Relaxed surfaces of CoNiSi4 (R-3m)

Miller indices refer to the conventional cell with roughly a = 3.8 Å, c = 18.5 Å. A slab's termination, or an adsorbate's site, needn't be the most stable one. Unless it was free, the lattice is the bulk crystal's, which may come from another functional.

A (0001) slab with Co3Si6 beyond the crystal's formula (4 Co, 1 Ni and 10 Si atoms), relaxed in r2SCAN:
15
Lattice="3.7721 0 0 -1.8861 3.2668 0 0 0 27.9419" pbc="T T F"
Si 0 0 7.161
Co 1.886 1.089 7.827
Si 0 2.178 8.593
Si 1.886 1.089 10.096
Co 0 2.178 10.918
Si 0 0 11.601
Si 0 2.178 13.18
Ni 0 0 13.971
Si 1.886 1.089 14.762
Si 0 0 16.341
Co 1.886 1.089 17.024
Si 0 2.178 17.846
Si 1.886 1.089 19.349
Co 0 2.178 20.115
Si 0 0 20.781

A (0001) slab with Co2Si4 beyond the crystal's formula (6 Co, 4 Ni and 20 Si atoms), relaxed in r2SCAN:
30
Lattice="3.7721 0 0 0 6.5335 0 0 0 27.9419" pbc="T T F"
Si 0 6.493 7.139
Si 1.886 3.305 7.159
Ni 1.886 1.088 7.809
Co 0 4.351 7.832
Si 0 2.189 8.594
Si 1.886 5.428 8.606
Si 1.886 1.086 10.124
Si 0 4.355 10.109
Co 0 2.172 10.906
Co 1.886 5.449 10.916
Si 1.886 3.269 11.602
Si 0 6.531 11.619
Si 0 2.175 13.171
Si 1.886 5.447 13.178
Ni 0 0.001 13.981
Ni 1.886 3.266 13.961
Si 1.886 1.092 14.771
Si 0 4.353 14.764
Si 1.886 3.269 16.323
Si 0 6.532 16.34
Co 1.886 1.095 17.035
Co 0 4.351 17.025
Si 0 2.18 17.817
Si 1.886 5.445 17.833
Si 1.886 1.078 19.347
Si 0 4.372 19.335
Ni 0 2.178 20.133
Co 1.886 5.449 20.11
Si 1.886 3.307 20.803
Si 0 6.495 20.783

A (0001) slab with NiSi2 beyond the crystal's formula (2 Co, 3 Ni and 10 Si atoms), relaxed in r2SCAN:
15
Lattice="3.7721 0 0 -1.8861 3.2668 0 0 0 27.9419" pbc="T T F"
Si 0 0 7.167
Ni 1.886 1.089 7.825
Si 0 2.178 8.614
Si 1.886 1.089 10.171
Co 0 2.178 10.904
Si 0 0 11.625
Si 0 2.178 13.178
Ni 0 0 13.971
Si 1.886 1.089 14.764
Si 0 0 16.317
Co 1.886 1.089 17.038
Si 0 2.178 17.771
Si 1.886 1.089 19.327
Ni 0 2.178 20.117
Si 0 0 20.775

A (0001) slab with Ni3Si6 beyond the crystal's formula (1 Co, 4 Ni and 10 Si atoms), relaxed in r2SCAN:
15
Lattice="3.7721 0 0 -1.8861 3.2668 0 0 0 27.8003" pbc="T T F"
Si 0 0 6.995
Ni 1.886 1.089 7.695
Si 0 2.178 8.437
Si 1.886 1.089 10.016
Ni 0 2.178 10.769
Si 0 0 11.635
Si 0 2.178 13.149
Co 0 0 13.9
Si 1.886 1.089 14.651
Si 0 0 16.165
Ni 1.886 1.089 17.031
Si 0 2.178 17.784
Si 1.886 1.089 19.363
Ni 0 2.178 20.105
Si 0 0 20.806

A (0001) slab with Ni2Si4 beyond the crystal's formula (4 Co, 6 Ni and 20 Si atoms), relaxed in r2SCAN:
30
Lattice="3.7721 0 0 0 6.5335 0 0 0 27.8003" pbc="T T F"
Si 1.886 3.298 7.1
Si 0 6.493 7.083
Ni 1.886 1.083 7.746
Co 0 4.348 7.773
Si 0 2.184 8.462
Si 1.886 5.424 8.477
Si 1.886 1.081 10.035
Si 0 4.352 10.026
Ni 0 2.167 10.819
Ni 1.886 5.442 10.826
Si 1.886 3.264 11.623
Si 0 6.524 11.632
Si 0 2.179 13.167
Si 1.886 5.449 13.169
Co 0 0 13.9
Co 1.886 3.267 13.9
Si 1.886 1.084 14.631
Si 0 4.354 14.633
Si 0 0.01 16.168
Si 1.886 3.269 16.178
Ni 1.886 1.092 16.974
Ni 0 4.367 16.981
Si 0 2.181 17.774
Si 1.886 5.452 17.765
Si 1.886 1.11 19.324
Si 0 4.35 19.338
Co 0 2.185 20.028
Ni 1.886 5.451 20.054
Si 0 0.04 20.717
Si 1.886 3.235 20.701

A (0001) slab with CoSi6 beyond the crystal's formula (2 Co, 1 Ni and 10 Si atoms), relaxed in r2SCAN:
13
Lattice="3.7721 0 0 -1.8861 3.2668 0 0 0 26.3352" pbc="T T F"
Si 0 0 6.802
Si 1.886 1.089 7.78
Si 0 0 9.371
Co 1.886 1.089 10.098
Si 0 2.178 10.819
Si 1.886 1.089 12.378
Ni 0 2.178 13.168
Si 0 0 13.957
Si 0 2.178 15.516
Co 0 0 16.238
Si 1.886 1.089 16.964
Si 0 0 18.556
Si 1.886 1.089 19.533

A (0001) slab (3 Co, 3 Ni and 12 Si atoms), relaxed in r2SCAN with the first 8 atoms held:
18
Lattice="3.7721 0 0 -1.8861 3.2668 0 0 0 30.9499" pbc="T T F"
Si 0 0 11.625
Si 0 2.178 13.168
Ni 0 0 13.971
Si 1.886 1.089 14.774
Si 0 0 16.317
Co 1.886 1.089 17.05
Si 0 2.178 17.782
Si 1.886 1.089 19.325
Si 0 0 7.138
Ni 1.886 1.089 7.798
Si 0 2.178 8.598
Si 1.886 1.089 10.151
Co 0 2.178 10.889
Ni 0 2.178 20.116
Si 0 0 20.956
Si 0 2.178 22.493
Co 0 0 23.195
Si 1.886 1.089 23.891

A (01-12) slab (5 Co, 5 Ni and 20 Si atoms), relaxed in r2SCAN:
30
Lattice="3.7721 0 0 0 6.5314 0 0 0 27.9039" pbc="T T F"
Si 1.886 3.295 7.137
Si 0 6.481 7.144
Ni 0 2.165 7.81
Co 1.886 5.437 7.813
Si 1.886 1.061 8.54
Si 0 4.365 8.573
Si 0 2.2 10.109
Si 1.886 5.405 10.083
Ni 1.886 1.081 10.887
Co 0 4.348 10.887
Si 0 6.492 11.624
Si 1.886 3.293 11.651
Si 1.886 1.116 13.197
Si 0 4.317 13.177
Co 1.886 3.264 13.952
Ni 0 6.529 13.952
Si 0 2.21 14.727
Si 1.886 5.411 14.707
Si 0 0.035 16.28
Si 1.886 3.234 16.253
Co 0 2.179 17.017
Ni 1.886 5.446 17.017
Si 1.886 1.122 17.821
Si 0 4.327 17.795
Si 0 2.163 19.331
Si 1.886 5.466 19.364
Co 1.886 1.09 20.091
Ni 0 4.362 20.093
Si 0 0.046 20.76
Si 1.886 3.232 20.766

A (01-15) slab (5 Co, 5 Ni and 20 Si atoms), relaxed in r2SCAN with the first 12 atoms held:
30
Lattice="3.7721 0 0 1.8861 8.2195 0 0 0 25.6469" pbc="T T F"
Si 1.886 4.726 10.634
Co 3.772 3.455 10.965
Si 1.886 2.185 11.295
Si 3.772 7.806 11.905
Ni 1.886 6.483 12.188
Si 3.772 5.16 12.472
Si 3.772 2.562 13.081
Co 1.886 1.291 13.412
Si 3.772 0.021 13.742
Si 1.886 5.642 14.352
Ni 3.772 4.319 14.635
Si 1.886 2.996 14.919
Si 1.886 3.816 7.148
Ni 3.772 2.476 7.362
Si 1.886 1.143 7.6
Si 3.772 6.912 8.158
Co 1.886 5.617 8.497
Si 3.772 4.315 8.805
Si 3.772 1.705 9.467
Ni 1.886 0.409 9.818
Si 1.886 7.302 10.001
Si 1.886 0.42 15.563
Co 1.886 7.35 15.789
Si 3.772 6.11 16.209
Si 3.772 3.501 16.853
Ni 1.886 2.164 17.095
Si 3.772 0.812 17.412
Si 1.886 6.612 17.97
Co 3.772 5.258 18.279
Si 1.886 4.012 18.481

A (11-20) slab (6 Co, 6 Ni and 24 Si atoms), relaxed in r2SCAN:
36
Lattice="6.5335 0 0 2.1778 6.1576 0 0 0 23.4503" pbc="T T F"
Co 0 0 7.006
Si 4.299 0.695 6.98
Si 6.624 2.342 6.986
Ni 4.356 3.079 6.991
Si 2.087 3.815 6.986
Si 4.413 5.463 6.98
Si 1.08 0.729 8.848
Si 3.263 2.277 8.826
Si 5.449 3.88 8.826
Si 7.632 5.428 8.848
Co 3.267 0 8.948
Ni 1.089 3.079 8.992
Ni 4.356 3.079 10.723
Co 0 0 10.756
Si 4.357 0.737 10.79
Si 6.532 2.276 10.82
Si 2.18 3.882 10.82
Si 4.354 5.42 10.79
Si 3.265 2.276 12.63
Si 5.446 3.882 12.63
Co 3.267 0 12.694
Si 1.09 0.737 12.66
Ni 1.089 3.079 12.727
Si 7.621 5.42 12.66
Co 0 0 14.503
Ni 4.356 3.079 14.458
Si 4.346 0.729 14.603
Si 6.529 2.277 14.624
Si 2.182 3.88 14.624
Si 4.365 5.428 14.603
Co 3.267 0 16.444
Si 1.032 0.695 16.471
Si 3.358 2.342 16.464
Ni 1.089 3.079 16.46
Si 5.354 3.815 16.464
Si 7.679 5.463 16.471
